Relaxed point defects in SiGeZn2Ag2Li2O8 (P1)

Each is one defect in a periodic cell, named by the atoms that it adds and removes. Nearby atoms may have rearranged, and its site needn't be the most stable one. Unless it was free, the lattice is the bulk crystal's, which may come from another functional.

O in place of one Zn atom (Ag8Ge4Li8O33Si4Zn7, charge -2), loosely relaxed in r2SCAN:
64
Lattice="6.7942 5.3114 5.2354 -6.8047 5.3234 -5.2341 -6.8178 -5.31 5.2409" pbc="T T T"
O -5.922 4.108 -3.644
Zn -7.547 3.626 -2.645
Li -4.264 3.621 -2.623
O -2.275 6.651 -0.851
O -9.302 1.231 -0.785
O -2.557 1.256 -0.815
O -7.205 3.384 -0.732
O -4.666 3.459 -0.714
O -12.697 0.683 -0.31
O -6 0.657 -0.17
O -5.184 5.872 -0.212
Zn -11.047 1.764 -0.062
Si -5.96 4.29 -0.07
Li -7.614 1.707 0.018
Zn -4.296 1.661 -0.03
Li -0.842 1.797 -0.032
Ag -2.825 4.639 0.016
Li -0.675 7.071 0.017
O -5.955 -1.278 1.615
O -5.99 4.09 1.569
O 0.853 4.093 1.629
O -10.712 1.839 1.905
O -3.994 1.78 1.923
O -7.924 1.875 1.877
O -1.158 1.867 1.898
O -1.068 7.093 1.934
O -3.893 7.239 2.089
O -9.317 -0.679 2.353
O -2.457 -0.711 2.353
O -2.517 4.6 2.354
Li -4.266 -1.672 2.618
Ge -2.543 1.039 2.618
Ag 0.905 1.127 2.561
Li -4.315 3.622 2.559
Li 2.547 3.616 2.608
Zn -7.59 3.675 2.611
Zn -0.786 3.668 2.619
Zn -7.593 -1.632 2.66
Ag -6.009 0.944 2.655
Ge -9.301 1.087 2.678
Ge -2.518 6.363 2.668
Ag 0.895 6.258 2.777
O -2.621 1.326 4.374
O 2.098 3.787 4.403
O -4.688 3.605 4.525
O -7.27 -1.66 4.587
O -4.626 -1.697 4.601
O -7.291 3.689 4.559
O -0.518 3.651 4.575
O 0.061 0.468 4.726
O -5.886 0.64 4.959
Ag -2.424 -1.06 5.177
Zn -4.303 1.786 5.228
Si 0.844 4.321 5.226
Si -5.966 4.382 5.213
Si -5.945 -0.98 5.253
Li -1.014 1.915 5.287
Ag 4.065 3.586 5.338
Ag -2.622 4.309 5.288
O -3.977 1.809 7.166
O -1.176 1.863 7.209
O -2.508 -0.706 7.508
Ag 0.918 1.091 7.63
Ge -2.567 1.019 7.916

O in place of one Zn atom (Ag8Ge4Li8O33Si4Zn7, charge -4), loosely relaxed in r2SCAN:
64
Lattice="6.7942 5.3114 5.2354 -6.8047 5.3234 -5.2341 -6.8178 -5.31 5.2409" pbc="T T T"
O -5.959 4.148 -3.729
Li -4.344 3.628 -2.745
Zn -7.474 3.706 -2.578
O -5.016 3.222 -1.074
O -2.545 1.291 -0.857
O -2.342 6.738 -0.884
O -9.342 1.296 -0.737
O -7.374 3.439 -0.688
O -5.998 0.63 -0.153
Zn -11.121 1.779 -0.097
Zn -4.28 1.77 -0.071
Li -7.631 1.754 0.032
Li -0.791 1.762 -0.033
Si -5.902 4.247 -0.016
Ag -2.493 4.347 -0.044
Li -0.745 7.138 0.007
O -4.415 4.903 0.572
O -6.213 3.761 1.575
O 0.83 4.198 1.627
O -5.942 -1.256 1.654
O -3.924 1.838 1.849
O -10.812 1.823 1.899
O -8.018 1.756 1.861
O -1.051 1.885 1.9
O -1.089 7.157 1.922
Li -4.316 3.822 2.244
O -3.862 7.372 2.194
O -9.369 -0.732 2.337
O -2.439 -0.65 2.299
Zn -7.609 -1.654 2.594
Ag -5.97 1.128 2.584
Ge -2.479 1.097 2.565
Zn -7.772 3.593 2.611
Li 2.493 3.668 2.588
O -2.42 4.647 2.563
Li -4.247 -1.565 2.681
Ge -9.391 1.033 2.683
Zn -0.744 3.658 2.667
Ge -2.511 6.416 2.707
Ag 0.875 6.423 2.82
Ag 1.337 1.209 3.332
O -2.65 1.378 4.316
O -4.749 3.659 4.45
O 2.05 3.72 4.407
O -7.368 3.737 4.531
O -7.279 -1.621 4.566
O -4.663 -1.639 4.619
O -0.525 3.603 4.644
O -5.944 -4.595 4.83
O 0.205 0.415 4.835
O -5.941 0.702 4.915
Zn -4.336 1.865 5.13
Si -6.026 4.435 5.143
Ag -2.458 -1.005 5.181
Li -0.985 1.771 5.226
Ag -2.658 4.34 5.223
Si -5.967 -0.902 5.252
Si 0.829 4.31 5.257
Ag 4.007 3.589 5.424
O -3.961 1.817 7.06
Ag 1.02 1.024 7.204
O -1.164 1.836 7.189
O -2.631 -0.703 7.532
Ge -2.586 1.035 7.874

O in place of one Zn atom (Ag8Ge4Li8O33Si4Zn7, charge +1, atomic moments summing to 1 μB), loosely relaxed in r2SCAN:
64
Lattice="6.7942 5.3114 5.2354 -6.8047 5.3234 -5.2341 -6.8178 -5.31 5.2409" pbc="T T T"
O -5.743 4.159 -3.494
Zn -7.475 3.619 -2.731
Li -4.14 3.595 -2.684
O -2.558 1.048 -0.928
O -9.377 1.277 -0.752
O -4.556 3.537 -0.807
O -7.186 3.595 -0.761
O -2.641 6.585 -0.761
O -12.74 0.602 -0.272
O -5.931 0.675 -0.282
O -5.881 5.881 -0.264
O -0.467 8.844 -0.273
Zn -4.228 1.724 -0.072
Li -0.801 1.693 -0.069
Li -7.583 1.818 -0.148
Zn -11.151 1.728 -0.007
Si -5.848 4.239 -0.045
Ag -2.55 4.223 0.059
Zn -4.362 7.043 0.134
Li -0.803 6.997 0.064
O -5.771 3.875 1.519
O 0.791 4.144 1.585
O -5.968 -1.098 1.677
O -1.169 1.858 1.839
O -3.976 1.717 1.87
O -10.929 1.819 1.972
O -1.172 7.093 1.982
O -8.257 2.372 2.075
O -4.064 7.081 2.053
O -9.172 -0.544 2.219
O -2.451 -0.769 2.258
O -2.533 4.585 2.402
Ag -6.157 1.403 2.519
Zn -7.56 -1.681 2.608
Li -4.35 -1.717 2.617
Ge -2.533 0.992 2.568
Li -4.247 3.555 2.588
Zn -0.8 3.648 2.606
Li 2.31 3.576 2.615
Ag 0.686 0.961 2.733
Ge -9.525 1.106 2.729
Ag -6.121 5.754 2.66
Ge -2.599 6.34 2.712
Ag 0.877 6.325 2.652
O -8.518 3.617 2.774
O -2.553 1.264 4.333
O -7.301 -1.734 4.545
O -4.673 -1.748 4.58
O -4.684 3.552 4.587
O -0.415 3.617 4.575
O 2.184 3.619 4.668
O -5.961 0.612 4.817
Ag -2.505 -1.158 4.919
Zn -4.326 1.669 5.114
Ag -2.57 4.146 5.129
Si -5.99 -0.988 5.195
Li -0.774 1.697 5.211
Ag 4.299 4.02 5.156
Si 0.853 4.379 5.293
Si -5.925 4.314 5.356
O -3.941 1.747 7.063
O -1.103 1.792 7.148
O -2.751 -0.797 7.222
Ge -2.529 0.989 7.785

O in place of one Zn atom (Ag8Ge4Li8O33Si4Zn7, charge -1, atomic moments summing to 0.9 μB), loosely relaxed in r2SCAN:
64
Lattice="6.7942 5.3114 5.2354 -6.8047 5.3234 -5.2341 -6.8178 -5.31 5.2409" pbc="T T T"
O -5.933 4.135 -3.671
Zn -7.634 3.661 -2.787
Li -4.265 3.627 -2.664
O -2.545 1.417 -0.859
O -2.211 6.408 -0.863
O -7.326 3.489 -0.805
O -9.293 1.17 -0.705
O -4.69 3.587 -0.725
O -12.669 0.663 -0.394
O -6.06 0.812 -0.179
Zn -4.281 1.684 -0.066
Li -0.817 1.784 -0.057
Si -6.052 4.151 -0.063
Zn -11.017 1.772 0
Li -7.679 1.778 0.038
Ag -2.577 4.27 0.026
Li -0.691 7.097 0.003
O -5.906 -1.185 1.578
O -6.036 4.049 1.552
O 0.864 4.089 1.605
O -3.962 1.829 1.879
O -7.938 1.882 1.898
O -1.111 1.852 1.869
O -1.106 7.086 1.942
O -10.719 1.814 1.978
O -9.293 -0.745 2.294
O -2.51 -0.692 2.334
O -3.907 7.201 2.271
O -2.506 4.58 2.367
Ag 0.9 1.041 2.542
Zn -7.537 -1.644 2.586
Li -4.236 -1.614 2.649
Ge -9.278 1.003 2.649
Ge -2.529 1.055 2.573
Li -4.306 3.615 2.555
Zn -0.757 3.655 2.602
Li 2.579 3.681 2.588
Ag -5.973 1.012 2.661
Zn -7.655 3.667 2.671
Ag 0.908 6.285 2.72
Ge -2.479 6.315 2.762
O -2.536 1.394 4.328
O 2.19 4.139 4.368
O -7.213 -1.686 4.527
O -4.679 3.588 4.502
O -0.426 3.694 4.538
O -4.601 -1.723 4.6
O -7.301 3.663 4.566
O 0.46 0.458 4.753
O -5.855 0.636 4.943
Si -5.917 -0.982 5.231
Ag -2.512 -0.914 5.198
Zn -4.253 1.766 5.186
Li -0.84 1.9 5.244
Si -5.968 4.35 5.174
Si 0.859 4.48 5.202
Ag 3.186 2.517 5.329
Ag -2.58 4.192 5.254
O 1.266 1.317 5.656
O -3.962 1.831 7.129
O -1.126 1.834 7.176
O -2.506 -0.67 7.499
Ag 0.902 1.023 7.814
Ge -2.555 1.056 7.896

O in place of one Zn atom (Ag8Ge4Li8O33Si4Zn7, charge -3, atomic moments summing to 0.9 μB), loosely relaxed in r2SCAN:
64
Lattice="6.7942 5.3114 5.2354 -6.8047 5.3234 -5.2341 -6.8178 -5.31 5.2409" pbc="T T T"
O -5.928 4.147 -3.719
Li -4.325 3.634 -2.726
Zn -7.492 3.716 -2.626
O -2.548 1.303 -0.857
O -4.813 3.368 -0.918
O -2.353 6.63 -0.868
O -9.339 1.261 -0.75
O -7.255 3.392 -0.741
O -6.004 0.638 -0.186
Zn -4.3 1.686 -0.084
Zn -11.124 1.767 -0.106
Li -7.632 1.735 0.028
Li -0.793 1.756 -0.031
Si -5.929 4.276 0.001
Ag -2.606 4.385 -0.038
Li -0.738 7.111 0.001
O -4.475 5.063 0.67
O -5.943 -1.239 1.645
O -6.242 3.852 1.598
O 0.834 4.188 1.632
O -3.933 1.852 1.843
O -10.808 1.808 1.894
O -8.015 1.785 1.873
O -1.062 1.878 1.906
O -1.084 7.164 1.922
O -3.864 7.371 2.204
O -9.359 -0.738 2.336
O -2.447 -0.654 2.308
Li -4.351 3.792 2.339
O -2.406 4.647 2.445
Zn -7.598 -1.637 2.617
Ag -5.973 1.124 2.599
Ge -2.496 1.097 2.57
Li 2.499 3.665 2.58
Li -4.257 -1.555 2.685
Ge -9.388 1.026 2.669
Zn -7.79 3.604 2.651
Zn -0.735 3.649 2.67
Ge -2.499 6.407 2.696
Ag 0.897 6.405 2.778
Ag 1.23 1.182 3.21
O -2.657 1.36 4.324
O -4.753 3.643 4.433
O 2.053 3.723 4.406
O -4.669 -1.657 4.619
O -7.307 -1.605 4.586
O -0.535 3.616 4.639
O -7.372 3.705 4.564
O -5.946 -4.613 4.815
O 0.187 0.431 4.837
O -5.933 0.694 4.921
Ag -2.403 -1.047 5.145
Zn -4.337 1.848 5.146
Si -6.02 4.422 5.147
Li -1.006 1.792 5.228
Ag -2.673 4.31 5.224
Si 0.826 4.313 5.247
Si -5.971 -0.913 5.257
Ag 3.996 3.531 5.421
Ag 1.043 1.063 7.132
O -3.952 1.838 7.082
O -1.131 1.843 7.207
O -2.624 -0.687 7.5
Ge -2.568 1.044 7.873

O in place of one Si atom (Ag8Ge4Li8O33Si3Zn8, charge +2), loosely relaxed in r2SCAN:
64
Lattice="6.7942 5.3114 5.2354 -6.8047 5.3234 -5.2341 -6.8178 -5.31 5.2409" pbc="T T T"
O -5.963 4.047 -3.582
Li -4.322 3.604 -2.58
Zn -7.607 3.652 -2.576
O -9.373 1.149 -0.846
O -2.575 1.343 -0.807
O -2.575 6.557 -0.791
O -4.741 3.549 -0.638
O -7.371 3.646 -0.614
O -5.961 5.949 -0.359
O -12.744 0.679 -0.17
Ag -2.601 4.117 -0.163
Zn -4.333 7.021 -0.061
Li -7.639 1.744 -0.039
Zn -4.375 1.702 0.011
Zn -11.085 1.751 -0.046
Si -6.02 4.35 0.015
Li -0.836 1.572 0.083
Li -0.96 7.259 0.06
O 0.698 3.79 1.403
O -5.988 -0.975 1.471
O -5.989 4.162 1.638
O -1.245 1.734 1.929
O -10.676 1.778 1.909
O -3.986 7.093 1.877
O -4.154 1.627 1.988
O -1.141 7.087 2.019
O -7.778 1.698 2.074
O -2.605 4.549 2.178
Ag 0.835 6.312 2.176
O -2.532 -0.81 2.271
Li -4.279 -1.729 2.45
Zn -7.524 -1.655 2.47
O -9.284 -0.777 2.456
Ge -2.645 0.922 2.638
Ag 0.861 1.06 2.561
Zn -0.998 3.543 2.58
Zn -7.547 3.592 2.636
Li -4.362 3.578 2.576
Li 2.641 3.551 2.578
Ge -2.612 6.271 2.625
Ge -9.293 0.998 2.696
Ag -5.953 0.678 3.23
O -4.438 -1.818 4.374
O -2.572 1.218 4.39
O 2.118 3.545 4.483
O -0.512 3.623 4.466
O -4.652 3.717 4.539
O 0.895 5.946 4.503
O -7.324 3.738 4.581
O -7.33 -1.871 4.665
Si 0.823 4.375 5.047
Li -0.824 1.725 5.18
Zn -4.147 1.925 5.217
Ag 4.17 4.299 5.182
O -6.212 -1.242 5.262
Ag -2.721 -1.117 5.327
O -5.977 1.271 5.33
Ag -2.572 4.29 5.331
Si -5.974 4.356 5.278
O -3.977 1.761 7.222
O -1.128 1.84 7.16
O -2.453 -0.715 7.57
Ge -2.51 1.03 7.923
Ag 0.861 0.979 7.995

O in place of one Si atom (Ag8Ge4Li8O33Si3Zn8, charge -2), loosely relaxed in r2SCAN:
64
Lattice="6.7942 5.3114 5.2354 -6.8047 5.3234 -5.2341 -6.8178 -5.31 5.2409" pbc="T T T"
O -5.966 4.07 -3.602
Li -4.315 3.612 -2.601
Zn -7.595 3.661 -2.579
O -2.557 6.643 -0.864
O -9.37 1.201 -0.828
O -2.59 1.297 -0.839
O -4.667 3.615 -0.654
O -7.318 3.66 -0.638
O -5.935 0.64 -0.458
O -5.958 5.961 -0.327
O -12.758 0.661 -0.193
Li -7.619 1.767 -0.057
Zn -4.315 7.023 -0.101
Zn -4.356 1.742 -0.035
Zn -11.13 1.803 -0.022
Si -5.98 4.35 0
Ag -2.448 4.296 -0.016
Li -0.893 7.225 0.03
Li -0.833 1.616 0.07
O -5.941 -1.13 1.55
O -5.963 4.14 1.621
O -4.015 7.037 1.831
O -4.105 1.741 1.921
O -10.719 1.76 1.91
O -7.877 1.806 1.896
O -1.269 1.81 1.911
O 0.83 3.749 1.937
O -1.223 7.195 1.963
Ag 0.796 5.952 2.163
O -2.52 -0.729 2.305
O -2.601 4.582 2.301
Li -4.248 -1.744 2.354
O -9.269 -0.743 2.42
Zn -7.509 -1.666 2.602
Ge -9.28 1.027 2.625
Ge -2.659 1.013 2.637
Ag 0.803 1.117 2.601
Zn -7.562 3.603 2.603
Li -4.359 3.577 2.601
Zn -0.908 3.637 2.624
Li 2.56 3.553 2.615
Ge -2.602 6.336 2.644
Ag -5.953 0.493 3.128
O -4.479 -1.923 4.153
O -2.592 1.326 4.389
O -7.307 -2.007 4.547
O -4.661 3.71 4.533
O -7.328 3.757 4.545
O -0.518 3.608 4.601
O 2.134 3.566 4.564
O -6.069 1.18 5.083
O -6.025 -1.762 5.23
Zn -4.318 1.79 5.214
Li -0.842 1.757 5.212
Ag 4.193 4.319 5.224
Si 0.822 4.363 5.151
Ag -2.889 -1.009 5.3
Si -5.974 4.346 5.258
Ag -2.602 4.269 5.313
O -1.117 1.836 7.148
O -3.944 1.874 7.184
O -2.471 -0.69 7.539
Ge -2.545 1.065 7.874
Ag 0.844 0.993 8.004

O in place of one Si atom (Ag8Ge4Li8O33Si3Zn8, charge -4), loosely relaxed in r2SCAN:
64
Lattice="6.7942 5.3114 5.2354 -6.8047 5.3234 -5.2341 -6.8178 -5.31 5.2409" pbc="T T T"
O -6.031 4.079 -3.546
Li -4.384 3.637 -2.525
Zn -7.707 3.667 -2.511
O -2.561 6.672 -0.866
O -2.602 1.348 -0.84
O -9.188 0.759 -0.554
O -7.302 3.617 -0.599
O -4.648 3.634 -0.595
O -5.88 0.573 -0.394
O -5.975 5.935 -0.351
Li -7.594 1.681 -0.012
Zn -4.375 1.775 -0.038
Si -5.982 4.334 0.019
Zn -4.29 6.933 0.012
Li -0.872 1.743 0.086
Ag -1.875 4.607 0.199
Li -0.974 7.339 0.153
Ag 0.889 5.108 0.883
O -5.988 -1.202 1.562
O -6.015 4.16 1.646
O -10.736 1.817 1.918
O -7.888 1.834 1.95
O -4.133 1.888 1.931
O -1.316 2.021 1.921
O -4.17 6.883 1.905
O -1.35 7.237 2.041
O -2.491 -0.541 2.253
O 0.897 3.71 2.28
Zn -7.66 -1.706 2.42
O -2.625 4.746 2.359
O -9.366 -0.724 2.456
Li -4.508 -1.898 2.615
Ge -9.321 1.044 2.616
Ge -2.676 1.166 2.626
Ag 0.742 1.25 2.636
Zn -7.596 3.637 2.65
Li -4.328 3.758 2.594
Zn -0.935 3.864 2.701
Li 2.607 3.538 2.779
Ag -5.958 0.562 2.883
Ge -2.715 6.551 2.969
O -3.323 -2.455 3.882
O -7.25 -2.07 4.285
O -5.739 -2.018 4.254
O -2.669 1.363 4.404
O -0.468 3.496 4.643
O -4.748 3.797 4.557
O -7.389 3.851 4.59
O 2.195 3.485 4.677
O -6.138 1.394 4.825
O -6.012 -4.591 5.175
Zn -4.406 -3.354 5.231
Li -0.835 1.679 5.173
Si 0.856 4.293 5.16
Zn -4.371 1.934 5.279
Si -6.037 4.42 5.334
Ag 4.14 4.383 5.287
Ag -2.912 -0.943 5.367
Ag -2.588 3.993 5.362
O -1.209 1.746 7.058
O -4.015 1.914 7.212
O -2.551 -0.694 7.606
Ge -2.63 1.074 7.883
Ag 0.7 0.952 8.106

O in place of one Si atom (Ag8Ge4Li8O33Si3Zn8, charge -6), loosely relaxed in r2SCAN:
64
Lattice="6.7942 5.3114 5.2354 -6.8047 5.3234 -5.2341 -6.8178 -5.31 5.2409" pbc="T T T"
O -5.952 4.064 -3.649
Zn -7.58 3.555 -2.587
Li -4.208 3.664 -2.546
O -2.517 6.622 -0.955
O -9.131 1.243 -0.878
O -2.864 0.881 -0.654
O -7.213 3.658 -0.685
O -4.567 3.544 -0.634
O -5.809 5.888 -0.385
Ag -1.465 4.704 -0.346
O -6.043 0.654 -0.148
Li -0.778 7.299 -0.122
Li -7.565 1.8 -0.012
Si -5.867 4.29 -0.026
Zn -4.212 6.935 0.007
Zn -4.437 1.691 0.061
Li -1.105 1.865 0.112
O -0.078 3.37 0.712
Ag 0.966 5.589 1.407
O -5.995 -1.279 1.458
O -5.886 4.101 1.594
O -1.188 7.169 1.787
O -7.991 1.996 1.86
O -3.96 6.878 1.92
O -4.084 1.724 2.029
O -10.892 2.098 1.995
Zn -7.701 -1.838 2.052
O -9.515 -0.507 2.13
O -1.23 1.548 2.067
O -2.457 4.506 2.305
Li -4.252 -1.882 2.351
O -2.546 -0.872 2.369
Ge -9.431 1.215 2.479
Zn -7.578 3.795 2.498
Ag 0.859 0.977 2.587
Zn -0.708 3.497 2.552
Li -4.244 3.59 2.579
Ge -2.455 6.255 2.649
Ge -2.705 0.864 2.711
Li 2.683 3.78 2.972
Ag -5.981 0.139 3.096
O 0.972 4.458 3.136
O -8.342 -2.599 3.666
O -4.472 -1.71 4.132
O -2.618 1.22 4.437
O -7.202 3.773 4.446
O -4.579 3.859 4.53
O -0.508 3.348 4.658
O -5.892 1.361 4.811
O 2.311 3.466 4.847
Si 0.858 4.319 4.893
Li -0.8 1.528 5.043
O -6.043 -4.584 5.06
Ag -2.417 4.356 5.135
Si -5.93 4.441 5.226
Zn -4.156 2.002 5.327
Ag 4.414 4.141 5.34
Zn -5.246 -2.761 5.449
Ag -3.193 -0.928 5.626
O -1.064 1.431 6.825
O -3.785 2.004 7.244
O -2.482 -0.596 7.675
Ag 0.794 1.142 8.027
Ge -2.397 1.25 8.089

O in place of one Si atom (Ag8Ge4Li8O33Si3Zn8, charge +1, atomic moments summing to 0.9 μB), loosely relaxed in r2SCAN:
64
Lattice="6.7942 5.3114 5.2354 -6.8047 5.3234 -5.2341 -6.8178 -5.31 5.2409" pbc="T T T"
O -5.965 4.044 -3.583
Zn -7.609 3.647 -2.583
Li -4.321 3.59 -2.595
O -9.378 1.152 -0.846
O -2.559 1.352 -0.816
O -2.577 6.583 -0.814
O -4.734 3.556 -0.656
O -7.364 3.645 -0.62
O -5.963 5.945 -0.335
O -12.75 0.668 -0.17
Ag -2.601 4.166 -0.134
Zn -4.333 7.027 -0.063
Zn -11.093 1.739 -0.042
Li -7.632 1.736 -0.044
Zn -4.36 1.706 -0.006
Si -6.011 4.34 0.012
Li -0.832 1.581 0.09
Li -0.947 7.241 0.053
O 0.706 3.78 1.41
O -5.97 -1.057 1.495
O -5.978 4.133 1.632
O -10.701 1.781 1.913
O -1.235 1.753 1.938
O -4.017 7.087 1.877
O -7.824 1.732 1.999
O -4.122 1.671 1.962
O -1.182 7.126 1.99
O -2.603 4.566 2.196
Ag 0.82 6.236 2.213
O -2.535 -0.784 2.287
Zn -7.516 -1.652 2.527
Li -4.279 -1.73 2.466
O -9.279 -0.767 2.451
Ge -2.644 0.95 2.645
Ag 0.851 1.038 2.59
Zn -7.548 3.59 2.633
Li -4.356 3.574 2.589
Zn -0.988 3.566 2.585
Li 2.642 3.559 2.569
Ge -2.616 6.299 2.62
Ge -9.298 1.009 2.674
Ag -5.962 0.679 3.134
O -4.411 -1.843 4.376
O -2.574 1.253 4.396
O 2.12 3.545 4.478
O -0.498 3.616 4.472
O -7.322 3.731 4.574
O -4.651 3.703 4.553
O 0.887 5.938 4.606
O -7.326 -1.873 4.675
Si 0.831 4.362 5.08
O -6.01 1.222 5.22
Li -0.824 1.733 5.194
Zn -4.206 1.866 5.222
Ag 4.173 4.313 5.198
O -6.196 -1.242 5.27
Ag -2.705 -1.114 5.329
Si -5.974 4.343 5.279
Ag -2.559 4.271 5.329
O -3.956 1.791 7.207
O -1.111 1.85 7.163
O -2.449 -0.699 7.571
Ge -2.511 1.053 7.91
Ag 0.846 0.962 8.007

O in place of one Si atom (Ag8Ge4Li8O33Si3Zn8, charge -1, atomic moments summing to 0.9 μB), loosely relaxed in r2SCAN:
64
Lattice="6.7942 5.3114 5.2354 -6.8047 5.3234 -5.2341 -6.8178 -5.31 5.2409" pbc="T T T"
O -5.971 4.088 -3.59
Zn -7.579 3.643 -2.573
Li -4.329 3.591 -2.578
O -2.564 1.315 -0.854
O -9.385 1.315 -0.829
O -2.55 6.577 -0.817
O -7.299 3.645 -0.632
O -4.638 3.609 -0.624
O -5.933 0.621 -0.466
O -5.938 5.947 -0.316
O -12.768 0.679 -0.178
Zn -4.358 1.719 -0.072
Li -7.574 1.748 -0.043
Ag -2.349 4.21 -0.018
Si -5.96 4.337 0.011
Zn -4.303 7.005 -0.043
Li -0.942 7.283 0.021
Zn -11.112 1.698 0.063
Li -0.819 1.654 0.056
O -5.957 -1.091 1.589
O -5.971 4.122 1.633
Ag 0.681 5.716 1.785
O -4.087 1.738 1.906
O -7.883 1.795 1.933
O -1.268 1.789 1.914
O -4.013 7.062 1.896
O -10.701 1.775 1.956
O -1.178 7.169 1.965
O 0.916 3.726 2.167
O -2.566 4.588 2.331
Zn -7.58 -1.714 2.43
Li -4.324 -1.739 2.415
O -9.309 -0.756 2.391
O -2.562 -0.774 2.406
Ge -2.661 0.99 2.642
Ag 0.817 1.16 2.634
Zn -7.595 3.635 2.594
Li -4.348 3.592 2.585
Ge -2.582 6.347 2.649
Ge -9.284 1.002 2.667
Li 2.64 3.549 2.736
Zn -0.896 3.593 2.675
Ag -5.98 0.755 2.998
O -7.19 -2.045 4.338
O -4.79 -2.004 4.277
O -2.613 1.278 4.399
O -4.662 3.747 4.541
O -7.335 3.768 4.549
O -0.508 3.577 4.658
O 2.179 3.554 4.669
O -5.985 -1.361 4.812
O -6.042 1.295 5.071
Ag -2.788 -1.08 5.219
Li -0.839 1.708 5.197
Si 0.84 4.355 5.179
Zn -4.25 1.901 5.256
Ag -2.581 4.323 5.272
Si -5.99 4.366 5.273
Ag 4.217 4.379 5.29
O -1.167 1.761 7.088
O -4.013 1.823 7.213
O -2.523 -0.73 7.544
Ge -2.586 1.028 7.862
Ag 0.802 0.974 7.991

O in place of one Si atom (Ag8Ge4Li8O33Si3Zn8, charge -3, atomic moments summing to 0.9 μB), loosely relaxed in r2SCAN:
64
Lattice="6.7942 5.3114 5.2354 -6.8047 5.3234 -5.2341 -6.8178 -5.31 5.2409" pbc="T T T"
O -5.992 4.139 -3.574
Li -4.381 3.607 -2.559
Zn -7.64 3.671 -2.549
O -2.612 1.347 -0.857
O -2.538 6.656 -0.85
O -9.213 0.81 -0.569
O -7.273 3.585 -0.629
O -4.624 3.622 -0.599
O -5.976 5.918 -0.357
O -5.895 0.56 -0.342
Li -7.574 1.665 -0.019
Zn -4.378 1.741 -0.032
Zn -11.073 1.831 0.019
Si -5.973 4.319 0.012
Zn -4.289 6.91 -0.025
Li -0.866 1.719 0.078
Ag -2.349 4.396 0.147
Li -0.963 7.316 0.141
Ag 0.862 5.137 0.896
O -5.963 -1.235 1.609
O -6.003 4.148 1.638
O -7.902 1.835 1.941
O -4.102 1.875 1.929
O -1.301 2.045 1.909
O -4.151 6.892 1.867
O -10.749 1.802 1.958
O -1.316 7.231 2.045
O -2.44 -0.552 2.227
Li -4.334 -1.827 2.433
O 0.884 3.819 2.372
O -2.622 4.751 2.381
Zn -7.644 -1.691 2.455
O -9.368 -0.733 2.467
Ge -9.314 1.037 2.638
Ge -2.642 1.152 2.619
Ag 0.722 1.261 2.638
Zn -7.585 3.635 2.643
Li -4.325 3.748 2.598
Zn -0.963 3.867 2.75
Ag -5.962 0.639 2.836
Li 2.607 3.535 2.803
Ge -2.71 6.565 2.934
O -3.45 -2.446 3.869
O -7.343 -2.013 4.362
O -2.645 1.329 4.397
O -4.716 3.811 4.536
O -5.927 -1.734 4.591
O -7.361 3.868 4.576
O -0.475 3.489 4.688
O 2.196 3.475 4.706
O -6.102 1.373 4.837
O -5.962 -4.558 5.103
Li -0.846 1.671 5.194
Zn -4.33 1.951 5.226
Si 0.857 4.276 5.199
Ag 4.161 4.365 5.246
Si -6.006 4.448 5.299
Ag -2.827 -1.044 5.371
Ag -2.583 4.024 5.376
O -1.228 1.774 7.081
O -4.075 1.839 7.186
O -2.546 -0.701 7.579
Ge -2.653 1.064 7.865
Ag 0.713 0.997 8.039

O in place of one Si atom (Ag8Ge4Li8O33Si3Zn8, charge -5, atomic moments summing to 0.9 μB), loosely relaxed in r2SCAN:
64
Lattice="6.7942 5.3114 5.2354 -6.8047 5.3234 -5.2341 -6.8178 -5.31 5.2409" pbc="T T T"
O -5.95 4.09 -3.657
Zn -7.565 3.541 -2.591
Li -4.221 3.629 -2.534
O -2.538 6.625 -0.97
O -9.149 1.253 -0.884
O -7.229 3.656 -0.684
O -2.863 0.865 -0.641
O -4.581 3.543 -0.628
O -5.831 5.89 -0.377
Ag -1.547 4.702 -0.324
O -6.039 0.663 -0.179
Li -0.775 7.286 -0.12
Li -7.575 1.802 -0.014
Si -5.884 4.288 -0.023
Zn -4.227 6.925 -0.001
Zn -4.434 1.696 0.078
Li -1.095 1.902 0.079
O 0.016 3.506 0.714
Ag 1.01 5.517 1.41
O -6.013 -1.241 1.492
O -5.902 4.112 1.599
O -1.12 7.12 1.802
O -7.992 1.965 1.866
O -3.93 6.9 1.908
O -1.222 1.616 2.012
O -4.091 1.717 2.042
O -10.904 2.096 1.971
Zn -7.717 -1.825 2.074
O -9.551 -0.522 2.116
Li -4.216 -1.867 2.318
O -2.504 -0.849 2.343
O -2.446 4.507 2.278
Ge -9.448 1.199 2.463
Zn -7.591 3.766 2.496
Ag 0.849 0.964 2.603
Zn -0.725 3.49 2.576
Li -4.252 3.6 2.559
Ge -2.44 6.254 2.644
Ge -2.675 0.884 2.677
Li 2.704 3.75 2.996
O 0.971 4.425 3.123
Ag -5.937 0.058 3.226
O -8.428 -2.559 3.675
O -4.466 -1.701 4.122
O -2.589 1.219 4.411
O -7.189 3.745 4.446
O -4.583 3.873 4.522
O -0.503 3.364 4.679
O -5.843 1.338 4.908
O 2.293 3.469 4.874
Si 0.854 4.332 4.926
O -6.066 -4.563 5.028
Li -0.794 1.534 5.069
Ag -2.417 4.381 5.127
Si -5.937 4.458 5.218
Zn -4.082 2.069 5.304
Ag 4.417 4.108 5.308
Zn -5.196 -2.804 5.437
Ag -3.174 -0.914 5.609
O -1.112 1.47 6.849
O -3.892 1.897 7.255
O -2.492 -0.606 7.668
Ag 0.804 1.144 7.962
Ge -2.434 1.24 8.105
